Relaxed crystal structures

Ag2AlBSe4 (I-4), relaxed in r2SCANh:
{"group": "I-4", "cell": {"a": 5.871, "c": 10.106}, "sites": [["Ag", "2a", 0, 0, 0], ["Ag", "2c", 0, 0.5, 0.25], ["Al", "2b", 0, 0, 0.5], ["B", "2d", 0, 0.5, 0.75], ["Se", "8g", 0.1898, 0.2773, 0.6349]]}

TlAg16Al7B8Se32 (P-4), relaxed in r2SCANh:
{"group": "P-4", "cell": {"a": 11.752, "c": 10.2}, "sites": [["Ag", "1a", 0, 0, 0], ["Ag", "1c", 0.5, 0.5, 0], ["Ag", "2g", 0, 0.5, 0.0157], ["Ag", "4h", 0.248, 0.2501, 0.4977], ["Ag", "4h", 0.0083, 0.2541, 0.2376], ["Ag", "4h", 0.5004, 0.2484, 0.2544], ["Tl", "1b", 0, 0, 0.5], ["Al", "1d", 0.5, 0.5, 0.5], ["Al", "2g", 0, 0.5, 0.5002], ["Al", "4h", 0.2521, 0.2536, 0.0012], ["B", "4h", 0.0038, 0.2554, 0.7567], ["B", "4h", 0.4997, 0.2526, 0.7482], ["Se", "4h", 0.1074, 0.146, 0.6552], ["Se", "4h", 0.594, 0.1391, 0.6356], ["Se", "4h", 0.0926, 0.64, 0.6346], ["Se", "4h", 0.5956, 0.6384, 0.6322], ["Se", "4h", 0.3481, 0.3885, 0.1388], ["Se", "4h", 0.8401, 0.3884, 0.1366], ["Se", "4h", 0.3525, 0.8883, 0.1273], ["Se", "4h", 0.8401, 0.8909, 0.1297]]}

Ag15Al8RhB8Se32 (P-4), relaxed in r2SCANh:
{"group": "P-4", "cell": {"a": 11.679, "c": 10.123}, "sites": [["B", "1a", 0, 0, 0], ["B", "1c", 0.5, 0.5, 0], ["B", "2g", 0, 0.5, -0.0044], ["B", "4h", 0.2485, 0.2485, 0.493], ["Ag", "4h", -0.0089, 0.246, 0.2519], ["Ag", "4h", 0.5007, 0.2531, 0.2486], ["Rh", "1b", 0, 0, 0.5], ["Ag", "1d", 0.5, 0.5, 0.5], ["Ag", "2g", 0, 0.5, 0.4973], ["Ag", "4h", 0.2484, 0.2506, 0.0015], ["Al", "4h", 0.0002, 0.2449, 0.7448], ["Al", "4h", 0.4974, 0.2488, 0.7506], ["Se", "4h", 0.0959, 0.8899, 0.8842], ["Se", "4h", 0.596, 0.8888, 0.8888], ["Se", "4h", 0.0953, 0.3865, 0.8804], ["Se", "4h", 0.5936, 0.3877, 0.8846], ["Se", "4h", 0.3468, 0.1387, 0.3814], ["Se", "4h", 0.853, 0.1314, 0.4049], ["Se", "4h", 0.342, 0.6424, 0.3864], ["Se", "4h", 0.8467, 0.639, 0.3791]]}

Ag15BiAl8B8Se32 (P-4), relaxed in r2SCANh:
{"group": "P-4", "cell": {"a": 11.861, "c": 9.994}, "sites": [["B", "1a", 0, 0, 0], ["B", "1c", 0.5, 0.5, 0], ["B", "2g", 0, 0.5, 0.0002], ["B", "4h", 0.2579, 0.2591, 0.4978], ["Ag", "4h", 0.002, 0.2452, 0.2542], ["Ag", "4h", 0.5011, 0.2491, 0.2447], ["Bi", "1b", 0, 0, 0.5], ["Ag", "1d", 0.5, 0.5, 0.5], ["Ag", "2g", 0, 0.5, 0.4982], ["Ag", "4h", 0.251, 0.2509, -0.0044], ["Al", "4h", -0.0029, 0.2488, 0.7475], ["Al", "4h", 0.4986, 0.2509, 0.7533], ["Se", "4h", 0.0954, 0.8875, 0.8877], ["Se", "4h", 0.5959, 0.8907, 0.8827], ["Se", "4h", 0.0925, 0.3878, 0.884], ["Se", "4h", 0.5948, 0.3887, 0.8864], ["Se", "4h", 0.3472, 0.1414, 0.3847], ["Se", "4h", 0.8335, 0.1486, 0.3862], ["Se", "4h", 0.3507, 0.6342, 0.3833], ["Se", "4h", 0.8418, 0.6362, 0.382]]}

Ag15Al8B8Se32Br (P2), relaxed in r2SCANh:
{"group": "P2", "cell": {"a": 11.815, "b": 10.113, "c": 11.759, "beta": 89.55}, "sites": [["B", "1a", 0, -0.0045, 0], ["B", "1d", 0.5, 0.005, 0.5], ["B", "1c", 0.5, 0.003, 0], ["B", "1b", 0, 0, 0.5], ["B", "2e", 0.255, 0.5088, 0.253], ["B", "2e", 0.747, 0.5061, 0.2506], ["Ag", "2e", 0.2544, 0.2405, 0.0155], ["Ag", "2e", -0.0002, 0.7499, 0.2483], ["Ag", "2e", 0.2446, 0.2521, 0.4971], ["Ag", "2e", 0.4975, 0.7547, 0.2522], ["Br", "1a", 0, 0.4176, 0], ["Ag", "1d", 0.5, 0.4944, 0.5], ["Ag", "1c", 0.5, 0.504, 0], ["Ag", "1b", 0, 0.5003, 0.5], ["Ag", "2e", 0.2545, -0.0046, 0.2551], ["Ag", "2e", 0.7527, 0.0034, 0.2475], ["Al", "2e", 0.2526, 0.7518, 0.0027], ["Al", "2e", 0.0044, 0.2495, 0.2491], ["Al", "2e", 0.2519, 0.7538, 0.5029], ["Al", "2e", 0.5007, 0.253, 0.2491], ["Se", "2e", 0.8873, 0.8818, 0.094], ["Se", "2e", 0.9048, 0.1045, 0.8849], ["Se", "2e", 0.8887, 0.8829, 0.5935], ["Se", "2e", 0.4051, 0.1174, 0.8894], ["Se", "2e", 0.3904, 0.8877, 0.0946], ["Se", "2e", 0.9072, 0.1159, 0.3885], ["Se", "2e", 0.3884, 0.8912, 0.5964], ["Se", "2e", 0.4054, 0.1203, 0.3896], ["Se", "2e", 0.1384, 0.3905, 0.3428], ["Se", "2e", 0.6535, 0.6185, 0.1395], ["Se", "2e", 0.1505, 0.3711, 0.8409], ["Se", "2e", 0.1649, 0.6259, 0.1471], ["Se", "2e", 0.642, 0.3828, 0.3443], ["Se", "2e", 0.6498, 0.6148, 0.6308], ["Se", "2e", 0.6358, 0.3909, 0.843], ["Se", "2e", 0.1557, 0.6165, 0.6401]]}

Ag16Al8ReB7Se32 (P-4), relaxed in HSEsol:
{"group": "P-4", "cell": {"a": 11.585, "c": 10.274}, "sites": [["Re", "1a", 0, 0, 0], ["B", "1c", 0.5, 0.5, 0], ["B", "2g", 0, 0.5, 0.0004], ["B", "4h", 0.2532, 0.2523, 0.5016], ["Ag", "4h", -0.0051, 0.2517, 0.2584], ["Ag", "4h", 0.4984, 0.2476, 0.2455], ["Ag", "1b", 0, 0, 0.5], ["Ag", "1d", 0.5, 0.5, 0.5], ["Ag", "2g", 0, 0.5, 0.4813], ["Ag", "4h", 0.256, 0.2544, -0.0005], ["Al", "4h", -0.0034, 0.2605, 0.739], ["Al", "4h", 0.4986, 0.2519, 0.7509], ["Se", "4h", 0.1095, 0.8731, 0.8682], ["Se", "4h", 0.5964, 0.8891, 0.8842], ["Se", "4h", 0.0954, 0.388, 0.8869], ["Se", "4h", 0.5951, 0.3902, 0.8854], ["Se", "4h", 0.3559, 0.1403, 0.3968], ["Se", "4h", 0.8419, 0.1379, 0.3882], ["Se", "4h", 0.35, 0.6395, 0.3825], ["Se", "4h", 0.8409, 0.6403, 0.3817]]}

TlAg16Al7B8Se32 (P-4), relaxed in HSEsol:
{"group": "P-4", "cell": {"a": 11.58, "c": 10.226}, "sites": [["Ag", "1a", 0, 0, 0], ["Ag", "1c", 0.5, 0.5, 0], ["Ag", "2g", 0, 0.5, 0.0137], ["Ag", "4h", 0.2482, 0.2505, 0.4984], ["Ag", "4h", 0.0082, 0.2537, 0.2384], ["Ag", "4h", 0.5, 0.2487, 0.254], ["Tl", "1b", 0, 0, 0.5], ["Al", "1d", 0.5, 0.5, 0.5], ["Al", "2g", 0, 0.5, 0.5001], ["Al", "4h", 0.2518, 0.2536, 0.0008], ["B", "4h", 0.0033, 0.2551, 0.756], ["B", "4h", 0.4997, 0.2524, 0.7484], ["Se", "4h", 0.1081, 0.1458, 0.6543], ["Se", "4h", 0.5955, 0.1394, 0.6362], ["Se", "4h", 0.0944, 0.6404, 0.6348], ["Se", "4h", 0.5969, 0.6386, 0.6331], ["Se", "4h", 0.3493, 0.389, 0.1388], ["Se", "4h", 0.8419, 0.3886, 0.1371], ["Se", "4h", 0.3536, 0.8887, 0.1292], ["Se", "4h", 0.8417, 0.8911, 0.1304]]}

Ag16Al8B7PSe32 (P-4), relaxed in r2SCANh:
{"group": "P-4", "cell": {"a": 11.792, "c": 10.205}, "sites": [["P", "1a", 0, 0, 0], ["B", "1c", 0.5, 0.5, 0], ["B", "2g", 0, 0.5, 0.0013], ["B", "4h", 0.2532, 0.2522, 0.5035], ["Ag", "4h", -0.0064, 0.2516, 0.2592], ["Ag", "4h", 0.496, 0.2453, 0.2465], ["Ag", "1b", 0, 0, 0.5], ["Ag", "1d", 0.5, 0.5, 0.5], ["Ag", "2g", 0, 0.5, 0.4737], ["Ag", "4h", 0.2594, 0.2563, -0.0061], ["Al", "4h", -0.0051, 0.2621, 0.7398], ["Al", "4h", 0.4998, 0.2532, 0.7503], ["Se", "4h", 0.1134, 0.867, 0.8663], ["Se", "4h", 0.5934, 0.8889, 0.8812], ["Se", "4h", 0.0936, 0.3886, 0.8865], ["Se", "4h", 0.5942, 0.3908, 0.8848], ["Se", "4h", 0.355, 0.1383, 0.4012], ["Se", "4h", 0.8396, 0.1359, 0.386], ["Se", "4h", 0.3492, 0.6399, 0.3801], ["Se", "4h", 0.8379, 0.6411, 0.3809]]}

Ag16BiAl7B8Se32 (P-4), relaxed in HSEsol:
{"group": "P-4", "cell": {"a": 11.581, "c": 10.29}, "sites": [["Ag", "1a", 0, 0, 0], ["Ag", "1c", 0.5, 0.5, 0], ["Ag", "2g", 0, 0.5, 0.0253], ["Ag", "4h", 0.2474, 0.2481, 0.4952], ["Ag", "4h", 0.0119, 0.2529, 0.2361], ["Ag", "4h", 0.5017, 0.2488, 0.2548], ["Bi", "1b", 0, 0, 0.5], ["Al", "1d", 0.5, 0.5, 0.5], ["Al", "2g", 0, 0.5, 0.5009], ["Al", "4h", 0.253, 0.2555, 0.0013], ["B", "4h", 0.0061, 0.2598, 0.7619], ["B", "4h", 0.4994, 0.2536, 0.747], ["Se", "4h", 0.1139, 0.1517, 0.6643], ["Se", "4h", 0.5953, 0.1394, 0.6361], ["Se", "4h", 0.0929, 0.6398, 0.6372], ["Se", "4h", 0.5975, 0.6389, 0.6309], ["Se", "4h", 0.3507, 0.3891, 0.141], ["Se", "4h", 0.8395, 0.3874, 0.1396], ["Se", "4h", 0.3592, 0.8888, 0.1226], ["Se", "4h", 0.8387, 0.8927, 0.1277]]}

Ag16BiAl7B8Se32 (P-4), relaxed in r2SCANh:
{"group": "P-4", "cell": {"a": 11.752, "c": 10.265}, "sites": [["Ag", "1a", 0, 0, 0], ["Ag", "1c", 0.5, 0.5, 0], ["Ag", "2g", 0, 0.5, 0.0275], ["Ag", "4h", 0.2473, 0.2483, 0.495], ["Ag", "4h", 0.0119, 0.2546, 0.234], ["Ag", "4h", 0.5019, 0.248, 0.2552], ["Bi", "1b", 0, 0, 0.5], ["Al", "1d", 0.5, 0.5, 0.5], ["Al", "2g", 0, 0.5, 0.5009], ["Al", "4h", 0.2532, 0.2557, 0.0019], ["B", "4h", 0.0067, 0.2597, 0.7624], ["B", "4h", 0.4992, 0.254, 0.747], ["Se", "4h", 0.1129, 0.1514, 0.665], ["Se", "4h", 0.5937, 0.1391, 0.6357], ["Se", "4h", 0.091, 0.6397, 0.6366], ["Se", "4h", 0.5962, 0.6386, 0.6302], ["Se", "4h", 0.3497, 0.3886, 0.1411], ["Se", "4h", 0.8375, 0.3874, 0.1386], ["Se", "4h", 0.3578, 0.8885, 0.1209], ["Se", "4h", 0.8374, 0.8922, 0.1271]]}

Ag16BiAl7B8Se32 (P1), relaxed in r2SCANh:
{"group": "P1", "cell": {"a": 10.106, "b": 11.808, "c": 11.809, "alpha": 91.17, "beta": 89.29, "gamma": 90.63}, "sites": [["Ag", "1a", 0, 0, 0], ["Ag", "1a", 0.0045, 0.5015, 0.9978], ["Ag", "1a", 0.0058, 0.5043, 0.4976], ["Ag", "1a", 0.2405, 0.2533, 0.4893], ["Ag", "1a", 0.2515, 0.7426, 0.4932], ["Ag", "1a", 0.2499, 0.2497, -0.007], ["Ag", "1a", 0.2888, 0.7457, 1.0008], ["Ag", "1a", 0.494, 0.7394, 0.7632], ["Ag", "1a", 0.4992, 0.248, 0.769], ["Bi", "1a", 0.6159, 0.791, 0.3541], ["Ag", "1a", 0.5039, 0.2586, 0.2512], ["Ag", "1a", 0.7493, 0.9815, 0.7274], ["Ag", "1a", 0.7412, 1.0162, 0.2272], ["Ag", "1a", 0.7522, 0.4978, 0.734], ["Ag", "1a", 0.7429, 0.5063, 0.2447], ["Ag", "1a", 1.0191, 1.0095, 0.5017], ["Al", "1a", 0.2503, 0.0073, 0.7448], ["Al", "1a", 0.2499, 0.0081, 0.2313], ["Al", "1a", 0.2519, 0.5018, 0.7511], ["Al", "1a", 0.2565, 0.5099, 0.2445], ["Al", "1a", 0.7522, 0.253, 0.496], ["Al", "1a", 0.7548, 0.2542, -0.0089], ["Al", "1a", 0.7507, 0.7557, 0.994], ["Ag", "1a", 0.8375, 0.8289, 0.5466], ["B", "1a", 0.0139, 0.7425, 0.7571], ["B", "1a", 0.0051, 0.7583, 0.2346], ["B", "1a", 0.4843, 0.017, 0.4968], ["B", "1a", 0.5063, 0.0054, -0.0101], ["B", "1a", 0.5, 0.4933, 0.5015], ["B", "1a", 0.5059, 0.5038, 0.001], ["B", "1a", 1.0008, 0.2527, 0.7467], ["B", "1a", 1.0019, 0.2583, 0.2444], ["Se", "1a", 0.1176, 0.3627, 0.6541], ["Se", "1a", 0.1093, 0.1405, 0.8413], ["Se", "1a", 0.1203, 0.3683, 0.1503], ["Se", "1a", 0.1255, 0.8582, 0.6557], ["Se", "1a", 0.1134, 0.143, 0.3313], ["Se", "1a", 0.1316, 0.6435, 0.8551], ["Se", "1a", 0.1112, 0.6469, 0.3338], ["Se", "1a", 0.1269, 0.8613, 0.1365], ["Se", "1a", 0.3786, 0.1132, 0.6109], ["Se", "1a", 0.3603, 0.9239, 0.3878], ["Se", "1a", 0.3883, 0.9138, 0.8783], ["Se", "1a", 0.3857, 0.5954, 0.6095], ["Se", "1a", 0.3841, 0.4117, 0.891], ["Se", "1a", 0.3797, 0.4099, 0.3853], ["Se", "1a", 0.3935, 0.1045, 0.1015], ["Se", "1a", 0.4132, 0.6033, 0.1226], ["Se", "1a", 0.5818, 0.8868, 0.5735], ["Se", "1a", 0.6039, 0.8892, 0.0863], ["Se", "1a", 0.613, 0.1157, 0.399], ["Se", "1a", 0.6259, 0.6072, 0.9018], ["Se", "1a", 0.6569, 0.5851, 0.4401], ["Se", "1a", 0.6313, 0.1067, 0.8947], ["Se", "1a", 0.6023, 0.3765, 0.5975], ["Se", "1a", 0.6177, 0.3882, 0.0891], ["Se", "1a", 0.8832, 0.1567, 0.6339], ["Se", "1a", 0.8892, 0.165, 0.1287], ["Se", "1a", 0.8862, 0.3513, 0.3572], ["Se", "1a", 0.8864, 0.3512, 0.8549], ["Se", "1a", 0.8896, 0.8476, 0.8575], ["Se", "1a", 0.8823, 0.6607, 0.1312], ["Se", "1a", 0.9045, 0.6518, 0.6469], ["Se", "1a", 0.8924, 0.8657, 0.3355]]}

Ag16BiAl7B8Se32 (P1), relaxed in r2SCANh:
{"group": "P1", "cell": {"a": 10.236, "b": 11.701, "c": 11.784, "alpha": 89.78, "beta": 89.75, "gamma": 90.63}, "sites": [["Ag", "1a", 0, 0, 0], ["Ag", "1a", 0.0144, 0.5012, 0.9883], ["Ag", "1a", 0.0252, 0.5076, 0.4914], ["Ag", "1a", 0.2392, 0.2331, 0.4875], ["Ag", "1a", 0.2641, 0.7338, 0.4831], ["Ag", "1a", 0.2633, 0.2371, -0.0181], ["Ag", "1a", 0.2904, 0.7443, 0.9865], ["Ag", "1a", 0.5213, 0.732, 0.7215], ["Ag", "1a", 0.5352, 0.2441, 0.7298], ["Ag", "1a", 0.5037, 0.7284, 0.193], ["Ag", "1a", 0.5167, 0.2441, 0.2287], ["Ag", "1a", 0.7669, 0.9709, 0.732], ["Bi", "1a", 0.69, 0.8684, 0.3413], ["Ag", "1a", 0.7575, 0.4729, 0.7472], ["Ag", "1a", 0.7645, 0.4819, 0.2442], ["Ag", "1a", 0.0428, 1.0156, 0.5091], ["Al", "1a", 0.263, -0.011, 0.7394], ["Al", "1a", 0.2664, -0.0077, 0.2265], ["Al", "1a", 0.2671, 0.4853, 0.7387], ["Al", "1a", 0.2609, 0.4739, 0.2312], ["Al", "1a", 0.7711, 0.2436, 0.4838], ["Al", "1a", 0.77, 0.2324, -0.0092], ["Al", "1a", 0.7681, 0.7379, 0.9836], ["Ag", "1a", 0.8124, 0.6753, 0.4579], ["B", "1a", 0.0242, 0.7309, 0.7424], ["B", "1a", 0.0281, 0.7442, 0.2266], ["B", "1a", 0.4997, 0.0059, 0.4959], ["B", "1a", 0.5207, -0.008, -0.0217], ["B", "1a", 0.5054, 0.4854, 0.4745], ["B", "1a", 0.5177, 0.4814, -0.0201], ["B", "1a", 1.0128, 0.2392, 0.7412], ["B", "1a", 1.0071, 0.2357, 0.2317], ["Se", "1a", 0.126, 0.3505, 0.6457], ["Se", "1a", 0.1224, 0.1222, 0.8342], ["Se", "1a", 0.1199, 0.3446, 0.1316], ["Se", "1a", 0.1362, 0.846, 0.6428], ["Se", "1a", 0.1281, 0.1259, 0.3208], ["Se", "1a", 0.1472, 0.6292, 0.8392], ["Se", "1a", 0.141, 0.6255, 0.3178], ["Se", "1a", 0.1404, 0.8516, 0.1264], ["Se", "1a", 0.3908, 0.0991, 0.6047], ["Se", "1a", 0.387, 0.9068, 0.3795], ["Se", "1a", 0.4136, 0.8949, 0.8649], ["Se", "1a", 0.396, 0.5777, 0.5917], ["Se", "1a", 0.4083, 0.3846, 0.8672], ["Se", "1a", 0.3888, 0.3804, 0.3738], ["Se", "1a", 0.4061, 0.0859, 0.09], ["Se", "1a", 0.388, 0.564, 0.0849], ["Se", "1a", 0.6198, 0.8876, 0.5695], ["Se", "1a", 0.6384, 0.8837, 0.0755], ["Se", "1a", 0.6243, 0.1068, 0.39], ["Se", "1a", 0.6271, 0.6014, 0.8892], ["Se", "1a", 0.6027, 0.5987, 0.3692], ["Se", "1a", 0.6397, 0.0995, 0.8846], ["Se", "1a", 0.6351, 0.3852, 0.5686], ["Se", "1a", 0.637, 0.3777, 0.0764], ["Se", "1a", 0.8911, 0.1474, 0.6313], ["Se", "1a", 0.8758, 0.1353, 0.1429], ["Se", "1a", 0.9126, 0.3376, 0.3506], ["Se", "1a", 0.9056, 0.3321, 0.8566], ["Se", "1a", 0.9104, 0.8327, 0.8515], ["Se", "1a", 0.895, 0.649, 0.1309], ["Se", "1a", 0.9063, 0.6301, 0.6493], ["Se", "1a", 0.9526, 0.8384, 0.3592]]}
